Relaxed crystal structures

BiMoO3 (Fd-3m), relaxed in r2SCAN+rVV10:
{"group": "Fd-3m", "origin": 2, "cell": {"a": 10.368}, "sites": [["Bi", "16c", 0, 0, 0], ["Mo", "16d", 0.5, 0.5, 0.5], ["O", "48f", 0.4225, 0.125, 0.125]]}

BiMoO3 (P21/c), relaxed in r2SCAN+rVV10:
{"group": "P2_1/c", "cell": {"a": 10.381, "b": 4.932, "c": 5.623, "beta": 97.73}, "sites": [["Mo", "4e", 0.1062, 0.9958, 0.9205], ["O", "4e", 0.0534, 0.2193, 0.1889], ["O", "4e", 0.1772, 0.7072, 0.1501], ["O", "4e", 0.2882, 0.3454, 0.4619], ["Bi", "4e", 0.3719, 0.5307, 0.141]]}

BiMo2O6 (C2/c), relaxed in r2SCAN+rVV10:
{"group": "C2/c", "cell": {"a": 17.114, "b": 4.877, "c": 5.638, "beta": 106.49}, "sites": [["Mo", "8f", 0.3202, 0.2317, 0.9557], ["O", "8f", 0.2815, 0.4789, 0.1892], ["O", "8f", 0.359, 0.9791, 0.2092], ["O", "8f", 0.4288, 0.5885, 0.5225], ["Bi", "4e", 0, 0.2231, 0.25]]}

BiMoO3 (P-1), relaxed in r2SCAN+rVV10:
{"group": "P-1", "cell": {"a": 46.687, "b": 4.875, "c": 5.622, "alpha": 89.82, "beta": 106.44, "gamma": 90.57}, "sites": [["Bi", "2i", 0, 0.2237, 0.2494], ["O", "2i", 0.0261, 0.9139, 0.4772], ["O", "2i", 0.0262, 0.0901, 0.9776], ["O", "2i", 0.0516, 0.5257, 0.7907], ["O", "2i", 0.0517, 0.4829, 0.291], ["Mo", "2i", 0.066, 0.2734, 0.0446], ["Mo", "2i", 0.0659, 0.7372, 0.5441], ["O", "2i", 0.0801, 0.0274, 0.8107], ["O", "2i", 0.0802, 0.9856, 0.3106], ["O", "2i", 0.1033, 0.4871, 0.1895], ["O", "2i", 0.1032, 0.5293, 0.6895], ["Mo", "2i", 0.1173, 0.2413, 0.9555], ["Mo", "2i", 0.1174, 0.7776, 0.456], ["O", "2i", 0.1319, 0.9885, 0.2094], ["O", "2i", 0.1318, 0.0323, 0.7092], ["O", "2i", 0.1574, 0.6004, 0.5231], ["O", "2i", 0.1572, 0.426, 0.0225], ["Bi", "2i", 0.1831, 0.7382, 0.2499], ["Bi", "2i", 0.1832, 0.2907, 0.752], ["O", "2i", 0.2093, 0.4249, 0.4758], ["O", "2i", 0.2096, 0.6057, 0.9775], ["O", "2i", 0.2355, 0.0389, 0.7935], ["O", "2i", 0.2361, 0.9974, 0.2941], ["Mo", "2i", 0.2496, 0.7838, 0.0444], ["Mo", "2i", 0.249, 0.2542, 0.5439], ["O", "2i", 0.2636, 0.5443, 0.8045], ["O", "2i", 0.2635, 0.494, 0.3049], ["O", "2i", 0.287, 0.9917, 0.1912], ["O", "2i", 0.2868, 0.0493, 0.6918], ["Mo", "2i", 0.3021, 0.7618, 0.9506], ["Mo", "2i", 0.3025, 0.2948, 0.4583], ["O", "2i", 0.3155, 0.4901, 0.1973], ["O", "2i", 0.314, 0.5486, 0.6989], ["O", "2i", 0.3397, 0.1204, 0.525], ["O", "2i", 0.3402, 0.927, 0.0257], ["Bi", "2i", 0.3634, 0.226, 0.2686], ["Bi", "2i", 0.3976, 0.7841, 0.6379], ["Bi", "2i", 0.4293, 0.2094, 0.0207], ["Bi", "2i", 0.4521, 0.7736, 0.4351], ["Bi", "2i", 0.483, 0.2142, 0.8107]]}

BiMoO3 (P21/c), relaxed in r2SCAN+rVV10:
{"group": "P2_1/c", "cell": {"a": 44.418, "b": 4.898, "c": 5.645, "beta": 104.87}, "sites": [["O", "4e", 0.0121, 0.2281, 0.1865], ["Mo", "4e", 0.0269, 0.9816, 0.9491], ["O", "4e", 0.0414, 0.7296, 0.1983], ["O", "4e", 0.0682, 0.3399, 0.5055], ["Bi", "4e", 0.0956, 0.4718, 0.2253], ["O", "4e", 0.1225, 0.1611, 0.4463], ["O", "4e", 0.1492, 0.7729, 0.7562], ["Mo", "4e", 0.1641, 0.5192, 0.0058], ["O", "4e", 0.1787, 0.2699, 0.768], ["O", "4e", 0.2033, 0.7284, 0.145], ["Mo", "4e", 0.2165, 0.4819, 0.9038], ["O", "4e", 0.2338, 0.2222, 0.1558], ["O", "4e", 0.2594, 0.8338, 0.4657], ["Bi", "4e", 0.2835, 0.9802, 0.1892], ["O", "4e", 0.3126, 0.65, 0.3973], ["O", "4e", 0.3444, 0.2226, 0.6499], ["Mo", "4e", 0.3527, -0.0247, -0.1114], ["O", "4e", 0.3678, 0.705, 0.734], ["Bi", "4e", 0.4216, 0.1119, 0.0925], ["Bi", "4e", 0.4716, 0.6132, 0.2036]]}

BiMoO3 (P-1), relaxed in r2SCAN+rVV10:
{"group": "P-1", "cell": {"a": 43.794, "b": 4.854, "c": 5.641, "alpha": 89.88, "beta": 93.86, "gamma": 87.33}, "sites": [["O", "2i", 0.0117, 0.2946, 0.1496], ["O", "2i", 0.0118, 0.1954, 0.6494], ["Mo", "2i", 0.0296, -0.0015, 0.3607], ["Mo", "2i", 0.0296, 0.476, 0.8607], ["O", "2i", 0.0425, 0.7608, 0.0963], ["O", "2i", 0.0425, 0.7027, 0.5961], ["O", "2i", 0.0669, 0.1979, 0.4486], ["O", "2i", 0.0668, 0.2446, 0.9488], ["Mo", "2i", 0.0814, 0.9493, 0.1826], ["Mo", "2i", 0.0814, 0.4809, 0.6828], ["O", "2i", 0.0958, 0.6817, 0.4074], ["O", "2i", 0.0957, 0.7362, 0.9073], ["O", "2i", 0.1225, 0.2863, 0.684], ["O", "2i", 0.1225, 0.1092, 0.1837], ["Bi", "2i", 0.1491, 0.4108, 0.3641], ["Bi", "2i", 0.1491, 0.9616, 0.8648], ["O", "2i", 0.1761, 0.0871, 0.5452], ["O", "2i", 0.1761, 0.2617, 1.0457], ["O", "2i", 0.2021, 0.6834, 0.8102], ["O", "2i", 0.2023, 0.6434, 0.3106], ["Mo", "2i", 0.2168, 0.4255, 1.0392], ["Mo", "2i", 0.2168, 0.8892, 0.5392], ["O", "2i", 0.2315, 0.1704, 0.7807], ["O", "2i", 0.2317, 0.1317, 0.2814], ["O", "2i", 0.255, 0.6206, 0.1161], ["O", "2i", 0.2551, 0.6612, 0.617], ["Mo", "2i", 0.2695, 0.3666, 0.8588], ["Mo", "2i", 0.2697, 0.9044, 0.3601], ["O", "2i", 0.2846, 0.1058, 0.0859], ["O", "2i", 0.2851, 0.1494, 0.5869], ["O", "2i", 0.3099, 0.6973, 0.3501], ["O", "2i", 0.3104, 0.5337, 0.8561], ["Bi", "2i", 0.337, 0.8358, 1.0326], ["Bi", "2i", 0.3383, 0.4039, 0.542], ["O", "2i", 0.3656, 0.523, 0.2233], ["O", "2i", 0.3624, 0.7212, 0.7152], ["Bi", "2i", 0.4041, 0.2871, 0.0779], ["Bi", "2i", 0.4188, 0.7348, 0.7263], ["Bi", "2i", 0.4581, 0.317, 0.4479], ["Bi", "2i", 0.4796, 0.7404, 0.0847]]}

BiMoO3 (P-1), relaxed in r2SCAN+rVV10:
{"group": "P-1", "cell": {"a": 5.643, "b": 5.204, "c": 9.157, "alpha": 83.56, "beta": 80.32, "gamma": 90.02}, "sites": [["Mo", "2i", 0.1401, 0.2092, 0.0005], ["Mo", "2i", 0.6057, 0.2159, 1.0047], ["O", "2i", 0.0996, 0.5611, 0.1121], ["O", "2i", 0.5824, 0.5456, 0.1317], ["O", "2i", 0.3318, 0.0307, 0.164], ["O", "2i", 0.8316, 0.0654, 0.1531], ["Bi", "2i", 0.0365, 0.2754, 0.3569], ["Bi", "2i", 0.5353, 0.7795, 0.3582], ["O", "2i", 0.2501, 0.0014, 0.4968], ["O", "2i", 0.2483, 0.5026, 0.4955]]}

BiMoO3 (P1), relaxed in r2SCAN+rVV10:
{"group": "P1", "cell": {"a": 44.939, "b": 4.881, "c": 5.626, "alpha": 89.89, "beta": 91.76, "gamma": 93.18}, "sites": [["O", "1a", 0.0116, 0.301, 0.145], ["O", "1a", 0.0116, 0.1979, 0.6449], ["Mo", "1a", 0.0288, 0.0191, 0.349], ["Mo", "1a", 0.0288, 0.4969, 0.849], ["O", "1a", 0.0413, 0.795, 0.0794], ["O", "1a", 0.0413, 0.7337, 0.5792], ["O", "1a", 0.0651, 0.2514, 0.4263], ["O", "1a", 0.0651, 0.3012, 0.9265], ["Mo", "1a", 0.0791, 1.0176, 0.1549], ["Mo", "1a", 0.0791, 0.5493, 0.6551], ["O", "1a", 0.0931, 0.7623, 0.3745], ["O", "1a", 0.093, 0.8186, 0.8744], ["O", "1a", 0.1192, 0.3935, 0.6446], ["O", "1a", 0.1191, 0.2141, 0.1445], ["Bi", "1a", 0.1449, 0.5405, 0.316], ["Bi", "1a", 0.1449, 0.0932, 0.8167], ["O", "1a", 0.1712, 0.2421, 0.4882], ["O", "1a", 0.1712, 0.4181, -0.0116], ["O", "1a", 0.1967, 0.8641, 0.7476], ["O", "1a", 0.1967, 0.822, 0.2477], ["Mo", "1a", 0.2108, 0.6186, -0.0284], ["Mo", "1a", 0.2107, 0.0817, 0.4714], ["O", "1a", 0.2251, 0.3775, 0.7083], ["O", "1a", 0.2251, 0.3373, 0.2081], ["O", "1a", 0.2483, 0.848, 0.0382], ["O", "1a", 0.2482, 0.8902, 0.5383], ["Mo", "1a", 0.2617, 0.6077, 0.7751], ["Mo", "1a", 0.2618, 0.1445, 0.2756], ["O", "1a", 0.2772, 0.3598, -0.0024], ["O", "1a", 0.2771, 0.4074, 0.4977], ["O", "1a", 0.302, 0.9814, 0.2591], ["O", "1a", 0.302, 0.8121, 0.7581], ["Bi", "1a", 0.3266, 0.1354, 0.9378], ["Bi", "1a", 0.327, 0.6829, 0.4383], ["O", "1a", 0.3529, 0.8196, 0.0964], ["O", "1a", 0.3535, 1.0243, 0.5948], ["O", "1a", 0.376, 0.3873, 0.2671], ["O", "1a", 0.3755, 0.4815, 0.7659], ["Mo", "1a", 0.3921, 0.1856, 0.4979], ["Mo", "1a", 0.3912, 0.6926, -0.0005], ["O", "1a", 0.4039, 0.9072, 0.3388], ["O", "1a", 0.4036, 0.9827, 0.8403], ["O", "1a", 0.4266, 0.3692, 0.5675], ["O", "1a", 0.4264, 0.5401, 0.0587], ["Bi", "1a", 0.4634, 0.5422, 0.8112], ["Bi", "1a", 0.4843, 0.0793, 0.1272], ["Bi", "1a", 0.5235, 0.5215, 0.4658], ["Bi", "1a", 0.5401, 0.0675, 0.8207], ["Bi", "1a", 0.5788, 0.5126, 0.1615], ["Bi", "1a", 0.6052, 0.0565, 0.456], ["Bi", "1a", 0.6433, 0.5013, 0.7958], ["Bi", "1a", 0.6604, 0.0515, 0.15], ["Bi", "1a", 0.6989, 0.4828, 0.49], ["Bi", "1a", 0.7213, 0.0248, 0.8024], ["O", "1a", 0.7565, 0.2153, 0.041], ["O", "1a", 0.7569, 0.0358, 0.5471], ["O", "1a", 0.7798, 0.677, 0.2643], ["O", "1a", 0.7798, 0.5944, 0.7634], ["Mo", "1a", 0.7915, 0.3963, 0.1088], ["Mo", "1a", 0.7924, 0.8859, 0.607], ["O", "1a", 0.8072, 0.1963, 0.342], ["O", "1a", 0.8076, 0.096, 0.8429], ["O", "1a", 0.8304, 0.7627, 0.5096], ["O", "1a", 0.8298, 0.554, 1.0111], ["Bi", "1a", 0.8571, 0.443, 0.6659], ["Bi", "1a", 0.8567, 0.8988, 0.1653], ["O", "1a", 0.8811, 0.5972, 0.3445], ["O", "1a", 0.8811, 0.7691, 0.8454], ["O", "1a", 0.9064, 0.2299, 0.6194], ["O", "1a", 0.9065, 0.1632, 0.1192], ["Mo", "1a", 0.9218, -0.0301, 0.837], ["Mo", "1a", 0.9218, 0.4381, 0.3365], ["O", "1a", 0.9349, 0.7365, 0.5661], ["O", "1a", 0.935, 0.6852, 0.066], ["O", "1a", 0.9589, 0.1937, 0.9161], ["O", "1a", 0.9589, 0.2521, 0.4162], ["Mo", "1a", 0.9713, 0.9682, 0.6457], ["Mo", "1a", 0.9713, 0.49, 0.1457], ["O", "1a", 0.9885, 0.6856, 0.8497], ["O", "1a", 0.9885, 0.7899, 0.3498]]}

Bi2Mo2O7 (Fd-3m), relaxed in r2SCAN+rVV10:
{"group": "Fd-3m", "origin": 2, "cell": {"a": 10.457}, "sites": [["Bi", "16c", 0, 0, 0], ["Mo", "16d", 0.5, 0.5, 0.5], ["O", "48f", 0.4211, 0.125, 0.125], ["O", "8a", 0.125, 0.125, 0.125]]}

BiMoO3 (P21/c), relaxed in r2SCAN+rVV10:
{"group": "P2_1/c", "cell": {"a": 42.266, "b": 4.856, "c": 5.651, "beta": 89.62}, "sites": [["Bi", "4e", 0.0313, 0.0916, 0.3261], ["Bi", "4e", 0.0837, 0.5637, 0.3718], ["Bi", "4e", 0.152, 0.031, 0.3736], ["Bi", "4e", 0.3462, 0.5259, 0.7944], ["Mo", "4e", 0.222, 0.5197, 0.2315], ["Mo", "4e", 0.2763, 0.0185, 0.9377], ["Mo", "4e", 0.4161, 0.016, 0.6444], ["Mo", "4e", 0.4694, 0.5113, 0.3467], ["O", "4e", 0.1223, 0.1868, 1.063], ["O", "4e", 0.1791, 0.1581, 0.7079], ["O", "4e", 0.2062, 0.7266, 0.9513], ["O", "4e", 0.2365, 0.2287, 0.9971], ["O", "4e", 0.2611, 0.7301, 0.1719], ["O", "4e", 0.2912, 0.2291, 0.216], ["O", "4e", 0.3183, 0.6616, 0.4622], ["O", "4e", 0.3736, 0.6614, 0.126], ["O", "4e", 0.4012, 0.223, 0.3624], ["O", "4e", 0.431, 0.7268, 0.4169], ["O", "4e", 0.4561, 0.2211, 0.5764], ["O", "4e", 0.4878, 0.7007, 0.6438]]}
